Relaxed surfaces of Ag2WSe4 (I-42m)

Miller indices refer to the conventional cell with roughly a = 6.1 Å, c = 11.7 Å. A slab's termination, or an adsorbate's site, needn't be the most stable one. Unless it was free, the lattice is the bulk crystal's, which may come from another functional.

A (001) slab (6 Ag, 12 Se and 3 W atoms), relaxed in r2SCAN+rVV10:
21
Lattice="5.9272 0 0 0 5.9272 0 0 0 28.0847" pbc="T T F"
Se 4.622 1.305 7.264
Se 1.305 4.622 7.264
W 0 0 8.755
Ag 2.964 0 8.771
Ag 0 2.964 8.771
Se 1.294 1.294 10.27
Se 4.633 4.633 10.27
Se 4.263 1.664 12.539
Se 1.664 4.263 12.539
Ag 2.964 0 14.042
Ag 0 2.964 14.042
W 2.964 2.964 14.042
Se 1.664 1.664 15.545
Se 4.263 4.263 15.545
Se 4.633 1.294 17.815
Se 1.294 4.633 17.815
W 0 0 19.33
Ag 2.964 0 19.313
Ag 0 2.964 19.313
Se 1.305 1.305 20.821
Se 4.622 4.622 20.821

A (001) slab (8 Ag, 16 Se and 4 W atoms), relaxed in r2SCAN+rVV10 with the first 10 atoms held:
28
Lattice="5.9272 0 0 0 5.9272 0 0 0 33.2428" pbc="T T F"
Ag 2.964 0 14.042
Ag 0 2.964 14.042
W 2.964 2.964 14.042
Se 1.658 1.658 15.557
Se 4.269 4.269 15.557
Se 4.622 1.306 17.686
Se 1.306 4.622 17.686
W 0 0 19.2
Ag 2.964 0 19.2
Ag 0 2.964 19.2
Se 4.622 1.305 7.264
Se 1.305 4.622 7.264
W 0 0 8.755
Ag 2.964 0 8.771
Ag 0 2.964 8.771
Se 1.294 1.294 10.27
Se 4.633 4.633 10.27
Se 4.263 1.664 12.539
Se 1.664 4.263 12.539
Se 1.3 1.3 20.703
Se 4.627 4.627 20.703
Se 4.258 1.669 22.973
Se 1.669 4.258 22.973
Ag 2.964 0 24.471
Ag 0 2.964 24.471
W 2.964 2.964 24.488
Se 1.658 1.658 25.979
Se 4.269 4.269 25.979
